Relaxed structures: Fd-3m Mg2GeO4(110) on P21/c SrBiO3(010)

1 cell of Mg2GeO4(110) on 1 of SrBiO3(010), with [1-10] along [100]; the film is strained by +3.1% and +2.1% in the plane and −1.1% along its normal. The learned potential PET-MAD placed the film on the substrate, for up to three pairs of terminations. DFT then relaxed up to 6 Å on each side of the interface, with the rest of the substrate held and the rest of the film rigid, and the same atoms of each slab alone.

The interface (16 Bi, 14 Ge, 28 Mg, 104 O and 16 Sr atoms), relaxed in r2SCAN+rVV10:
178
Lattice="5.9366 0 0 0 8.4787 0 0 0 57.6" pbc="T T F"
O 2.196 4.132 6.817
O 2.017 0.178 6.89
O 5.594 2.022 7.475
Sr 3.011 6.359 7.488
Bi 0.302 4.194 7.564
Bi 0.252 0.072 7.872
Sr 3.162 2.161 7.863
O 0.532 6.455 7.931
O 4.297 8.163 8.718
O 4.075 4.813 9.107
O 1.095 3.921 9.581
O 0.988 0.391 9.753
Sr 5.824 6.309 10.43
O 3.486 2.247 10.454
Bi 2.941 4.277 10.732
Bi 2.954 0.021 10.778
O 2.315 6.28 11.039
Sr 0.01 2.209 11.075
O 4.687 4.677 11.92
O 4.83 7.989 12.054
O 1.862 3.75 12.505
O 1.718 0.437 12.639
Sr 3.046 6.366 13.499
O 5.32 2.019 13.554
Bi 0 0 13.809
Bi 0 4.239 13.809
Sr 2.891 2.113 14.12
O 0.617 6.46 14.065
O 4.218 8.042 14.98
O 4.075 4.729 15.114
O 1.107 0.489 15.565
O 1.25 3.802 15.699
O 3.585 2.22 16.614
Sr 5.859 6.352 16.56
Bi 2.968 0 16.87
Bi 2.968 4.239 16.87
O 2.352 6.259 17.125
Sr 0.078 2.127 17.18
O 4.687 4.677 18.04
O 4.83 7.989 18.174
O 1.862 3.75 18.626
O 1.718 0.437 18.76
Sr 3.046 6.366 19.62
O 5.32 2.019 19.675
Bi 0 0 19.93
Bi 0 4.239 19.93
Sr 2.891 2.113 20.24
O 0.617 6.46 20.185
O 4.218 8.042 21.101
O 4.075 4.729 21.235
O 1.107 0.489 21.686
O 1.25 3.802 21.82
O 3.585 2.22 22.735
Sr 5.859 6.352 22.68
Bi 2.968 0 22.99
Bi 2.968 4.239 22.99
O 2.352 6.259 23.246
Sr 0.078 2.127 23.301
O 4.687 4.677 24.161
O 4.83 7.989 24.295
O 1.862 3.75 24.746
O 1.718 0.437 24.88
O 5.295 2.009 25.75
Sr 3.029 6.366 25.74
Bi 0.007 -0.001 26.047
Bi -0.001 4.211 26.057
Sr 2.88 2.134 26.31
O 0.606 6.455 26.305
O 4.256 7.996 27.19
O 4.074 4.758 27.365
O 1.067 0.571 27.799
O 1.171 3.783 28.01
O 3.51 2.268 28.76
Sr 5.679 6.243 28.753
Bi 2.956 0.083 28.992
Bi 2.925 4.258 29.087
O 2.312 6.359 29.069
Sr 5.839 2.059 29.647
O 4.598 4.367 30.416
O 4.782 8 30.489
O 1.657 0.109 30.845
O 1.762 4.433 30.83
Mg 1.872 6.57 30.987
O 0.359 2.167 32.12
Ge 4.781 7.349 32.134
O 3.24 2.125 32.155
Mg 0.3 4.231 32.168
Mg 3.285 4.177 32.163
O 0.305 6.311 32.169
Ge 1.807 1.141 32.289
O 3.322 6.333 32.255
Mg 4.767 2.075 33.473
O 4.786 8.468 33.528
O 1.797 4.215 33.633
O 4.768 4.219 33.582
O 1.798 8.434 33.629
Mg 1.807 6.276 33.671
O 0.33 2.091 35.006
O 3.274 2.091 35.018
Ge 1.802 3.125 35.042
Ge 4.767 5.274 35.031
O 0.288 6.325 35.037
Mg 0.312 8.456 35.03
Mg 3.294 8.455 35.025
O 3.312 6.327 35.056
Mg 4.769 2.089 36.465
O 1.801 4.196 36.475
O 4.77 4.223 36.476
Mg 1.802 6.329 36.466
O 4.769 8.434 36.455
O 1.802 8.462 36.456
Ge 1.802 1.04 37.902
O 0.323 2.068 37.902
O 3.279 2.07 37.902
Mg 0.317 4.208 37.902
Mg 3.286 4.21 37.902
O 0.311 6.349 37.903
O 3.292 6.35 37.903
Ge 4.769 7.379 37.902
Mg 4.77 2.09 39.339
O 1.801 4.195 39.328
O 4.771 4.223 39.329
Mg 1.801 6.329 39.338
O 4.769 8.435 39.348
O 1.802 8.462 39.349
O 0.323 2.111 40.776
O 3.279 2.11 40.776
Ge 1.801 3.14 40.775
Ge 4.77 5.279 40.776
O 0.311 6.309 40.775
O 3.292 6.307 40.775
Mg 0.318 8.449 40.775
Mg 3.285 8.448 40.775
Mg 4.769 2.089 42.211
O 1.801 4.196 42.221
O 4.77 4.223 42.222
Mg 1.802 6.329 42.212
O 4.769 8.434 42.201
O 1.802 8.462 42.202
Ge 1.802 1.04 43.649
O 0.323 2.068 43.648
O 3.279 2.07 43.648
Mg 0.317 4.208 43.648
Mg 3.286 4.21 43.648
O 0.311 6.349 43.649
O 3.292 6.35 43.649
Ge 4.769 7.379 43.648
Mg 4.77 2.09 45.085
O 1.801 4.195 45.074
O 4.771 4.223 45.075
Mg 1.801 6.329 45.084
O 4.769 8.435 45.094
O 1.802 8.462 45.095
Mg 0.355 0.035 46.506
Mg 3.248 0.034 46.507
O 0.318 2.109 46.508
O 3.284 2.11 46.507
Ge 1.8 3.115 46.51
Ge 4.768 5.221 46.541
O 0.256 6.326 46.571
O 3.344 6.325 46.57
O 4.769 0.027 47.906
O 1.8 4.242 47.874
Mg 1.8 6.304 47.949
O 1.801 8.397 47.94
Mg 4.77 2.091 48.128
O 4.77 4.248 48.067
Ge 4.773 7.145 48.943
Ge 1.801 1.047 49.449
O 0.387 2.106 49.355
O 3.213 2.108 49.353
Mg 0.476 4.08 49.419
Mg 3.131 4.082 49.414
O 0.259 6.336 49.423
O 3.35 6.339 49.421
O 1.805 4.667 50.689
Mg 1.806 6.567 50.762
O 1.801 8.453 50.787

The strained slab of Fd-3m Mg2GeO4(110) alone (14 Ge, 28 Mg and 56 O atoms), relaxed in r2SCAN+rVV10:
98
Lattice="5.9366 0 0 0 8.4787 0 0 0 33.6" pbc="T T F"
Mg 1.803 6.558 6.795
O 1.803 8.451 6.782
O 1.803 4.654 6.892
Ge 1.803 1.036 8.128
O 0.389 2.095 8.224
O 3.217 2.095 8.224
Mg 0.475 4.068 8.154
Mg 3.131 4.068 8.154
O 0.255 6.341 8.155
O 3.351 6.341 8.155
Ge 4.772 7.15 8.628
Mg 4.771 2.085 9.454
O 4.772 4.238 9.517
Mg 1.803 6.301 9.615
O 1.803 8.393 9.641
O 4.772 0.024 9.678
O 1.803 4.232 9.698
Ge 4.772 5.218 11.038
O 0.265 6.316 11.013
O 3.341 6.316 11.013
Mg 0.356 0.025 11.072
Mg 3.251 0.025 11.071
O 0.322 2.104 11.07
O 3.284 2.104 11.07
Ge 1.803 3.11 11.068
Mg 4.771 2.083 12.492
O 1.803 4.19 12.502
O 4.772 4.217 12.503
Mg 1.803 6.323 12.493
O 4.771 8.428 12.482
O 1.804 8.456 12.483
Ge 1.804 1.034 13.929
O 0.325 2.062 13.929
O 3.281 2.064 13.929
Mg 0.319 4.202 13.929
Mg 3.288 4.204 13.929
O 0.312 6.343 13.929
O 3.294 6.344 13.93
Ge 4.771 7.373 13.929
Mg 4.772 2.083 15.366
O 1.802 4.189 15.355
O 4.773 4.216 15.356
Mg 1.803 6.322 15.365
O 4.771 8.429 15.375
O 1.804 8.456 15.376
O 0.325 2.104 16.803
O 3.281 2.104 16.802
Ge 1.803 3.133 16.802
Ge 4.772 5.273 16.802
O 0.313 6.303 16.802
O 3.293 6.301 16.802
Mg 0.32 8.443 16.802
Mg 3.287 8.441 16.802
Mg 4.771 2.083 18.238
O 1.803 4.19 18.248
O 4.772 4.217 18.249
Mg 1.803 6.323 18.239
O 4.771 8.428 18.228
O 1.804 8.456 18.229
Ge 1.804 1.034 19.675
O 0.325 2.062 19.675
O 3.281 2.064 19.675
Mg 0.319 4.202 19.675
Mg 3.288 4.204 19.675
O 0.312 6.343 19.675
O 3.294 6.344 19.676
Ge 4.771 7.373 19.675
Mg 4.772 2.083 21.112
O 1.802 4.189 21.101
O 4.773 4.216 21.102
Mg 1.803 6.322 21.111
O 4.771 8.429 21.121
O 1.804 8.456 21.122
Mg 0.357 0.029 22.533
Mg 3.25 0.028 22.534
O 0.32 2.103 22.535
O 3.286 2.103 22.534
Ge 1.802 3.109 22.537
Ge 4.77 5.215 22.568
O 0.258 6.32 22.598
O 3.345 6.319 22.596
O 4.771 0.021 23.933
O 1.802 4.236 23.901
Mg 1.802 6.298 23.976
O 1.803 8.39 23.967
O 4.771 4.242 24.094
Mg 4.772 2.085 24.155
Ge 4.775 7.139 24.97
O 0.389 2.1 25.382
O 3.215 2.102 25.379
Mg 0.478 4.073 25.446
Mg 3.133 4.075 25.441
O 3.352 6.333 25.448
Ge 1.803 1.041 25.476
O 0.261 6.33 25.45
O 1.807 4.661 26.716
Mg 1.808 6.561 26.789
O 1.803 8.447 26.814

The interface (16 Bi, 14 Ge, 28 Mg, 104 O and 16 Sr atoms), relaxed in r2SCAN+rVV10:
178
Lattice="5.9366 0 0 0 8.4787 0 0 0 57.6" pbc="T T F"
O 4.599 4.269 6.535
O 1.898 3.98 6.824
Sr 3.134 6.045 7.322
Bi 0.159 0.109 7.769
Bi 0.197 4.249 7.815
Sr 3.337 2.408 7.871
O 0.584 6.333 8.014
O 4.066 8.331 8.072
O 5.718 2.246 8.343
O 4.115 4.814 9.181
O 0.832 0.131 9.775
O 1.094 4.112 9.801
O 3.363 2.263 10.476
Sr 5.891 6.328 10.534
Bi 2.847 0.009 10.801
Bi 2.949 4.298 10.832
Sr 5.91 2.176 10.977
O 2.368 6.308 11.159
O 4.687 4.677 11.97
O 4.83 7.989 12.104
O 1.862 3.75 12.555
O 1.718 0.437 12.689
Sr 3.046 6.366 13.55
O 5.32 2.019 13.604
Bi 0 0 13.86
Bi 0 4.239 13.86
O 0.617 6.46 14.115
Sr 2.891 2.113 14.17
O 4.218 8.042 15.03
O 4.075 4.729 15.164
O 1.107 0.489 15.615
O 1.25 3.802 15.75
Sr 5.859 6.352 16.61
O 3.585 2.22 16.665
Bi 2.968 0 16.92
Bi 2.968 4.239 16.92
Sr 0.078 2.127 17.23
O 2.352 6.259 17.175
O 4.687 4.677 18.09
O 4.83 7.989 18.225
O 1.862 3.75 18.676
O 1.718 0.437 18.81
O 5.32 2.019 19.725
Sr 3.046 6.366 19.67
Bi 0 0 19.98
Bi 0 4.239 19.98
O 0.617 6.46 20.236
Sr 2.891 2.113 20.29
O 4.218 8.042 21.151
O 4.075 4.729 21.285
O 1.107 0.489 21.736
O 1.25 3.802 21.87
Sr 5.859 6.352 22.73
O 3.585 2.22 22.785
Bi 2.968 0 23.041
Bi 2.968 4.239 23.041
O 2.352 6.259 23.296
Sr 0.078 2.127 23.351
O 4.687 4.677 24.211
O 4.83 7.989 24.345
O 1.862 3.75 24.796
O 1.718 0.437 24.931
O 5.288 2.043 25.785
Sr 3.041 6.371 25.79
Bi 5.917 0.034 26.09
Bi 0.039 4.248 26.11
Sr 2.876 2.045 26.38
O 0.618 6.485 26.367
O 4.19 8.048 27.204
O 4.216 4.843 27.503
O 0.93 0.51 27.909
O 1.32 3.645 27.929
Sr 5.701 6.649 28.801
O 3.596 2.269 28.879
Bi 2.981 4.221 29.057
Bi 2.956 0.059 29.198
O 2.286 6.181 29.161
Sr 5.897 2.181 29.676
O 4.673 4.66 30.489
O 4.655 8.402 30.608
O 1.715 4.046 30.842
O 1.688 8.154 30.908
Mg 1.794 6.101 31.051
Mg 0.182 8.42 32.143
O 3.199 2.033 32.21
O 0.323 2.052 32.158
Ge 4.685 5.285 32.184
O 0.217 6.279 32.204
Mg 3.216 8.466 32.231
Ge 1.785 3.027 32.34
O 3.248 6.307 32.308
Mg 4.723 2.078 33.521
O 4.705 4.163 33.566
O 4.705 8.423 33.64
O 1.735 4.225 33.662
Mg 1.722 6.387 33.722
O 1.711 8.435 33.68
Ge 1.729 1.04 35.087
O 0.26 2.082 35.055
O 3.2 2.077 35.064
Mg 0.242 4.188 35.074
Mg 3.222 4.19 35.076
O 0.214 6.311 35.086
O 3.24 6.317 35.102
Ge 4.696 7.37 35.081
Mg 4.697 2.077 36.513
O 1.73 4.183 36.504
O 4.697 4.21 36.503
Mg 1.729 6.316 36.514
O 1.729 8.449 36.523
O 4.698 8.422 36.524
O 0.251 2.098 37.95
O 3.207 2.096 37.95
Ge 4.697 5.266 37.95
Mg 3.214 8.435 37.95
Ge 1.73 3.126 37.95
O 0.238 6.296 37.95
O 3.22 6.295 37.95
Mg 0.245 8.437 37.95
Mg 4.698 2.076 39.387
O 1.73 4.182 39.397
O 4.697 4.21 39.396
Mg 1.729 6.316 39.386
O 1.728 8.45 39.376
O 4.699 8.422 39.377
Ge 1.729 1.026 40.823
O 0.251 2.055 40.824
O 3.207 2.056 40.824
Mg 0.245 4.196 40.823
Mg 3.213 4.197 40.823
O 0.239 6.335 40.823
O 3.22 6.338 40.823
Ge 4.698 7.366 40.823
O 4.697 4.21 42.249
Mg 4.697 2.077 42.259
O 1.73 4.183 42.25
Mg 1.729 6.316 42.26
O 1.729 8.449 42.269
O 4.698 8.422 42.27
O 0.251 2.098 43.696
O 3.207 2.096 43.696
Ge 1.73 3.126 43.697
Ge 4.697 5.266 43.696
O 0.238 6.296 43.697
O 3.22 6.295 43.697
Mg 0.245 8.437 43.696
Mg 3.214 8.435 43.696
Mg 4.698 2.076 45.133
O 1.73 4.182 45.143
O 4.697 4.21 45.142
Mg 1.729 6.316 45.132
O 1.728 8.45 45.122
O 4.699 8.422 45.123
Ge 1.726 1.092 46.51
Ge 4.689 7.308 46.509
O 0.25 2.097 46.568
O 3.21 2.101 46.58
Mg 0.254 4.186 46.598
Mg 3.212 4.197 46.599
O 0.227 6.295 46.572
O 3.221 6.285 46.58
O 1.721 8.379 47.847
O 4.655 8.437 47.887
O 1.734 4.154 48.034
O 4.734 4.29 48.127
Mg 1.736 6.224 48.111
Mg 4.63 2.234 48.237
Mg 0.229 8.448 49.057
Mg 3.172 8.465 49.103
O 0.251 1.847 49.398
O 3.053 1.89 49.44
Ge 1.627 2.955 49.456
Ge 4.819 5.434 49.54
O 0.256 6.544 49.479
O 3.225 6.529 49.543
O 1.41 3.962 50.808
Mg 2.638 5.299 51.042
O 4.451 4.78 51.067

The strained slab of Fd-3m Mg2GeO4(110) alone (14 Ge, 28 Mg and 56 O atoms), relaxed in r2SCAN+rVV10:
98
Lattice="5.9366 0 0 0 8.4787 0 0 0 33.6" pbc="T T F"
O 4.938 4.782 6.552
Mg 0.822 5.306 6.583
O 2.042 3.954 6.804
Ge 4.572 5.429 8.084
O 0.231 6.532 8.09
O 3.203 6.547 8.145
O 0.398 1.895 8.183
O 3.206 1.851 8.227
Ge 1.828 2.96 8.168
Mg 0.282 8.468 8.522
Mg 3.228 8.45 8.569
Mg 4.76 2.234 9.395
O 4.661 4.291 9.499
Mg 1.723 6.233 9.521
O 1.726 4.161 9.586
O 4.738 8.44 9.741
O 1.736 8.386 9.778
O 0.25 2.105 11.043
Mg 0.248 4.2 11.028
Mg 3.205 4.191 11.031
O 0.238 6.29 11.042
O 3.233 6.3 11.05
Ge 1.732 1.096 11.119
O 3.208 2.1 11.054
Ge 4.707 7.311 11.12
Mg 4.698 2.08 12.493
O 1.731 4.186 12.484
O 4.698 4.214 12.483
Mg 1.73 6.319 12.494
O 4.699 8.425 12.504
O 1.73 8.452 12.503
O 0.252 2.102 13.93
O 3.208 2.099 13.93
Ge 1.731 3.13 13.93
Ge 4.698 5.269 13.93
O 0.239 6.299 13.931
O 3.22 6.298 13.931
Mg 0.246 8.44 13.93
Mg 3.215 8.438 13.93
Mg 4.699 2.08 15.367
O 1.731 4.186 15.377
O 4.698 4.213 15.377
Mg 1.729 6.319 15.366
O 4.699 8.426 15.357
O 1.729 8.453 15.356
Ge 1.73 1.03 16.803
O 0.252 2.059 16.804
O 3.208 2.06 16.804
Mg 0.246 4.199 16.803
Mg 3.214 4.2 16.803
O 0.24 6.339 16.803
O 3.22 6.341 16.803
Ge 4.699 7.369 16.804
Mg 4.698 2.08 18.239
O 1.731 4.186 18.23
O 4.698 4.214 18.229
Mg 1.73 6.319 18.241
O 1.73 8.452 18.25
O 4.699 8.425 18.25
O 0.252 2.102 19.676
O 3.208 2.099 19.676
Ge 1.731 3.13 19.677
Ge 4.698 5.269 19.676
O 0.239 6.299 19.677
O 3.22 6.298 19.677
Mg 0.246 8.44 19.676
Mg 3.215 8.438 19.676
Mg 4.699 2.08 21.113
O 1.731 4.186 21.123
O 4.698 4.213 21.123
Mg 1.729 6.319 21.112
O 4.699 8.426 21.103
O 1.729 8.453 21.102
Ge 1.727 1.096 22.49
O 0.251 2.1 22.549
Ge 4.69 7.311 22.489
O 3.211 2.105 22.561
Mg 0.255 4.19 22.578
Mg 3.213 4.2 22.579
O 0.228 6.299 22.552
O 3.222 6.289 22.56
O 1.722 8.383 23.828
O 4.656 8.44 23.867
O 1.734 4.158 24.014
O 4.735 4.293 24.107
Mg 1.737 6.228 24.091
Mg 4.631 2.237 24.217
Mg 0.23 8.451 25.037
Mg 3.173 8.468 25.083
O 0.252 1.85 25.378
O 3.054 1.893 25.421
Ge 1.628 2.958 25.436
Ge 4.819 5.437 25.52
O 0.257 6.547 25.459
O 3.225 6.532 25.523
O 1.411 3.966 26.788
O 4.452 4.783 27.048
Mg 2.639 5.302 27.022

The interface (16 Bi, 14 Ge, 28 Mg, 104 O and 16 Sr atoms), relaxed in r2SCAN+rVV10:
178
Lattice="5.9366 0 0 0 8.4787 0 0 0 60.48" pbc="T T F"
O 4.599 4.269 7.883
O 1.898 3.98 8.171
Sr 3.134 6.045 8.67
Bi 0.159 0.109 9.117
Sr 3.337 2.408 9.219
Bi 0.197 4.249 9.163
O 0.584 6.333 9.361
O 4.066 8.331 9.42
O 5.718 2.246 9.691
O 4.115 4.814 10.528
O 0.832 0.131 11.123
O 1.094 4.112 11.149
O 3.363 2.263 11.823
Sr 5.891 6.328 11.882
Bi 2.847 0.009 12.148
Bi 2.949 4.298 12.179
Sr 5.91 2.176 12.325
O 2.368 6.308 12.506
O 4.687 4.677 13.317
O 4.83 7.989 13.451
O 1.862 3.75 13.903
O 1.718 0.437 14.037
Sr 3.046 6.366 14.897
O 5.32 2.019 14.952
Bi 0 0 15.207
Bi 0 4.239 15.207
Sr 2.891 2.113 15.517
O 0.617 6.46 15.462
O 4.218 8.042 16.378
O 4.075 4.729 16.512
O 1.107 0.489 16.963
O 1.25 3.802 17.097
O 3.585 2.22 18.012
Sr 5.859 6.352 17.957
Bi 2.968 0 18.267
Bi 2.968 4.239 18.267
O 2.352 6.259 18.523
Sr 0.078 2.127 18.578
O 4.687 4.677 19.438
O 4.83 7.989 19.572
O 1.862 3.75 20.023
O 1.718 0.437 20.157
Sr 3.046 6.366 21.018
O 5.32 2.019 21.073
Bi 0 0 21.328
Bi 0 4.239 21.328
Sr 2.891 2.113 21.638
O 0.617 6.46 21.583
O 4.218 8.042 22.498
O 4.075 4.729 22.632
O 1.107 0.489 23.084
O 1.25 3.802 23.218
O 3.585 2.22 24.133
Sr 5.859 6.352 24.078
Bi 2.968 0 24.388
Bi 2.968 4.239 24.388
O 2.352 6.259 24.643
Sr 0.078 2.127 24.698
O 4.687 4.677 25.558
O 4.83 7.989 25.693
O 1.862 3.75 26.144
O 1.718 0.437 26.278
O 5.413 2.058 27.183
Sr 3.013 6.366 27.198
Bi 0.001 0.019 27.455
Bi 0.011 4.241 27.462
Sr 2.953 2.109 27.653
O 0.529 6.494 27.71
O 4.001 8.288 28.337
O 4.136 4.681 28.821
O 1.342 0.619 29.107
O 1.232 3.969 29.545
O 3.585 2.141 30.045
Bi 3.078 0.089 30.347
Sr 0.047 6.154 30.272
O 2.477 6.591 30.391
Bi 3.047 4.258 30.577
Sr 0.156 2.013 30.798
O 5.017 8.233 30.819
O 2.031 0.733 32.145
O 5.241 5.904 32.556
Mg 5.194 7.97 32.729
O 5.054 1.46 32.775
Ge 2.193 0.221 33.889
O 0.651 3.563 33.924
O 3.635 7.672 33.943
O 3.726 3.623 33.966
Mg 0.6 5.571 34.039
Mg 3.834 5.598 34.008
O 0.749 7.684 34.017
Ge 5.131 2.56 34.089
O 2.205 1.388 35.238
Mg 2.189 3.487 35.223
O 2.205 5.637 35.335
Mg 5.165 7.748 35.448
O 5.16 1.386 35.471
O 5.171 5.657 35.491
Mg 0.719 1.397 36.815
Mg 3.671 1.398 36.82
O 0.707 3.511 36.805
O 3.683 3.508 36.815
Ge 2.194 6.688 36.804
O 3.645 7.749 36.823
O 0.745 7.751 36.837
Ge 5.161 4.524 36.862
O 2.194 1.38 38.246
O 5.164 1.408 38.247
Mg 2.194 3.514 38.256
O 2.195 5.647 38.267
O 5.163 5.62 38.266
Mg 5.163 7.753 38.257
Ge 2.195 0.325 39.693
Ge 5.164 2.464 39.694
O 0.704 3.494 39.693
O 3.685 3.492 39.693
Mg 0.711 5.634 39.693
Mg 3.679 5.633 39.693
O 0.717 7.774 39.694
O 3.672 7.774 39.694
O 2.194 1.381 41.139
O 5.163 1.408 41.14
Mg 2.195 3.514 41.13
O 2.196 5.647 41.12
O 5.162 5.62 41.119
Mg 5.162 7.753 41.129
Mg 0.711 1.393 42.566
Mg 3.679 1.395 42.566
O 0.704 3.534 42.567
O 3.685 3.535 42.567
Ge 5.163 4.564 42.566
Ge 2.195 6.704 42.567
O 0.717 7.732 42.566
O 3.672 7.734 42.566
O 2.194 1.38 43.992
O 5.164 1.408 43.993
Mg 2.194 3.514 44.002
O 2.195 5.647 44.013
O 5.163 5.62 44.013
Mg 5.163 7.753 44.004
Ge 2.195 0.325 45.439
Ge 5.164 2.464 45.44
O 0.704 3.494 45.439
O 3.685 3.492 45.439
Mg 0.711 5.634 45.439
Mg 3.679 5.633 45.439
O 0.717 7.774 45.44
O 3.672 7.774 45.44
O 2.194 1.381 46.886
O 5.163 1.408 46.886
Mg 2.195 3.514 46.877
O 2.196 5.647 46.866
O 5.162 5.62 46.865
Mg 5.162 7.753 46.875
Mg 0.673 1.459 48.298
Mg 3.716 1.459 48.297
O 0.709 3.534 48.298
O 3.68 3.533 48.3
Ge 5.162 4.54 48.301
Ge 2.193 6.646 48.332
O 0.769 7.749 48.361
O 3.618 7.751 48.362
O 5.163 1.342 49.731
O 2.194 1.452 49.697
O 5.161 5.667 49.666
Mg 5.162 7.728 49.74
Mg 2.195 3.515 49.919
O 2.195 5.672 49.858
Ge 2.198 0.091 50.734
O 0.638 3.532 51.144
O 3.749 3.53 51.146
Ge 5.163 2.472 51.24
Mg 0.556 5.506 51.205
Mg 3.837 5.504 51.21
O 0.775 7.763 51.212
O 3.62 7.761 51.214
O 5.166 6.092 52.48
O 5.162 1.399 52.578
Mg 5.167 7.992 52.553
